Relaxed surfaces of LiCa3CuO6 (R-3c)

Miller indices refer to the conventional cell with roughly a = 9.0 Å, c = 10.6 Å. A slab's termination, or an adsorbate's site, needn't be the most stable one. Unless it was free, the lattice is the bulk crystal's, which may come from another functional.

A (11-20) slab with H added as an adsorbate (12 Ca, 4 Cu, 1 H, 4 Li and 24 O atoms, net moment 1 μB), relaxed in r2SCAN with the first 15 atoms held:
45
Lattice="6.2789 0 0 -0.3263 8.7575 0 0 0 22.8123" pbc="T T F"
O 0.298 5.426 6.403
O 2.326 7.703 6.412
Ca 0.815 0.562 6.479
Ca 2.146 3.812 6.475
Ca 4.456 6.566 6.833
O 2.746 1.635 7.016
O 0.215 2.742 7.018
O 5.025 0.048 7.298
O 4.213 4.326 7.305
Li 4.621 2.188 7.71
Li 1.316 6.566 7.79
Cu 3.197 -0.001 7.859
Cu 6.043 4.379 7.857
O 1.55 4.515 8.497
O 1.089 8.627 8.506
O 5.704 5.971 8.799
O 3.221 7.151 8.794
Ca 1.467 2.185 9.175
O 3.649 1.014 9.38
O 5.592 3.411 9.431
Ca 5.252 8.202 9.55
Ca 3.685 4.961 9.602
Ca 2.125 8.151 10.698
Ca 0.555 4.961 10.785
O 0.449 1.043 10.852
O 2.504 3.329 10.868
Ca 4.617 2.169 11.134
O 0.065 7.175 11.402
O 2.662 5.989 11.661
O 4.209 8.624 11.766
O 4.764 4.568 12.018
Li 4.552 6.643 12.27
Cu -0.277 8.753 12.362
Cu 2.968 4.355 12.497
Li 1.612 2.09 12.618
O 1.87 0.112 12.844
O 1.219 4.369 13.125
O 5.927 1.562 13.272
O 3.418 2.806 13.404
Ca 1.27 6.696 13.582
Ca 5.55 3.581 13.847
O 5.474 7.656 13.787
Ca 3.929 0.373 13.925
O 2.791 7.334 15.089
H 3.469 6.887 15.597

A (11-20) slab with H added as an adsorbate (12 Ca, 4 Cu, 1 H, 4 Li and 24 O atoms, net moment 1 μB), relaxed in r2SCAN with the first 15 atoms held:
45
Lattice="6.2789 0 0 -0.3263 8.7575 0 0 0 22.8123" pbc="T T F"
O 0.298 5.426 6.403
O 2.326 7.703 6.412
Ca 0.815 0.562 6.479
Ca 2.146 3.812 6.475
Ca 4.456 6.566 6.833
O 2.746 1.635 7.016
O 0.215 2.742 7.018
O 5.025 0.048 7.298
O 4.213 4.326 7.305
Li 4.621 2.188 7.71
Li 1.316 6.566 7.79
Cu 3.197 -0.001 7.859
Cu 6.043 4.379 7.857
O 1.55 4.515 8.497
O 1.089 8.627 8.506
O 5.695 5.973 8.782
O 3.236 7.175 8.813
Ca 1.474 2.18 9.197
O 3.651 0.998 9.395
O 5.593 3.364 9.38
Ca 3.675 4.975 9.583
Ca 5.275 8.207 9.599
Ca 0.532 4.92 10.701
Ca 2.165 8.177 10.768
O 2.503 3.37 10.858
O 0.516 1.128 11.092
Ca 4.599 2.214 11.064
O 0.099 7.077 11.344
O 2.586 5.956 11.512
O 4.719 4.509 11.855
O 4.262 8.728 11.88
Li 1.643 2.191 12.402
Cu 2.921 4.341 12.422
Li 4.428 6.516 12.522
Cu -0.24 8.674 12.459
O 1.05 4.22 12.928
O 1.533 8.75 13.067
O 3.416 2.682 13.181
Ca 1.302 6.482 13.451
O 5.502 7.604 13.84
Ca 3.921 0.534 13.944
O 3.363 5.37 13.915
Ca 5.2 3.875 14.01
O 5.579 1.823 14.782
H 0.086 1.313 14.993

A (11-20) slab with H added as an adsorbate (12 Ca, 4 Cu, 1 H, 4 Li and 24 O atoms, net moment 1 μB), relaxed in r2SCAN with the first 15 atoms held:
45
Lattice="6.2789 0 0 -0.3263 8.7575 0 0 0 22.8123" pbc="T T F"
O 0.298 5.426 6.403
O 2.326 7.703 6.412
Ca 0.815 0.562 6.479
Ca 2.146 3.812 6.475
Ca 4.456 6.566 6.833
O 2.746 1.635 7.016
O 0.215 2.742 7.018
O 5.025 0.048 7.298
O 4.213 4.326 7.305
Li 4.621 2.188 7.71
Li 1.316 6.566 7.79
Cu 3.197 -0.001 7.859
Cu 6.043 4.379 7.857
O 1.55 4.515 8.497
O 1.089 8.627 8.506
O 5.694 5.976 8.799
O 3.216 7.164 8.806
Ca 1.486 2.196 9.184
O 3.65 1.004 9.399
O 5.593 3.38 9.393
Ca 3.66 4.937 9.57
Ca 5.249 8.183 9.597
Ca 0.53 4.968 10.717
Ca 2.096 8.2 10.746
O 0.497 1.036 10.855
O 2.46 3.374 10.923
Ca 4.63 2.168 11.111
O 2.575 5.974 11.492
O 0.034 7.135 11.573
O 4.693 4.501 11.794
O 4.2 8.579 11.868
Li 4.406 6.531 12.238
Cu 2.915 4.383 12.445
Cu -0.292 8.747 12.476
Li 1.463 2.181 12.62
O 1.086 4.33 13.005
O 1.846 0.036 13.051
O 5.871 1.609 13.316
O 3.35 2.753 13.296
Ca 1.324 6.561 13.51
Ca 5.308 3.785 13.822
Ca 3.9 0.589 13.854
O 3.477 5.465 13.888
H 4.751 6.787 14.27
O 5.401 7.519 14.31

A (11-20) slab (12 Ca, 4 Cu, 4 Li and 24 O atoms), relaxed in r2SCAN with the first 15 atoms held:
44
Lattice="6.2789 0 0 -0.3263 8.7575 0 0 0 22.8123" pbc="T T F"
O 0.298 5.426 6.403
O 2.326 7.703 6.412
Ca 0.815 0.562 6.479
Ca 2.146 3.812 6.475
Ca 4.456 6.566 6.833
O 2.746 1.635 7.016
O 0.215 2.742 7.018
O 5.025 0.048 7.298
O 4.213 4.326 7.305
Li 4.621 2.188 7.71
Li 1.316 6.566 7.79
Cu 3.197 -0.001 7.859
Cu 6.043 4.379 7.857
O 1.55 4.515 8.497
O 1.089 8.627 8.506
O 5.698 5.977 8.795
O 3.219 7.163 8.8
Ca 1.483 2.192 9.204
O 3.652 1.007 9.393
O 5.596 3.377 9.396
Ca 3.663 4.961 9.591
Ca 5.254 8.18 9.591
Ca 0.523 4.959 10.715
Ca 2.116 8.183 10.718
O 0.508 1.003 10.913
O 2.459 3.381 10.909
Ca 4.623 2.191 11.107
O 2.56 5.98 11.511
O 0.078 7.16 11.509
O 4.691 4.516 11.808
O 4.226 8.625 11.807
Cu 2.908 4.383 12.447
Cu -0.27 8.754 12.448
Li 4.457 6.569 12.526
Li 1.482 2.191 12.63
O 1.885 0.049 13.009
O 1.078 4.329 13.004
O 5.885 1.634 13.292
O 3.359 2.744 13.287
Ca 1.317 6.568 13.476
Ca 3.957 0.561 13.831
Ca 5.285 3.819 13.831
O 3.445 5.433 13.903
O 5.468 7.7 13.901
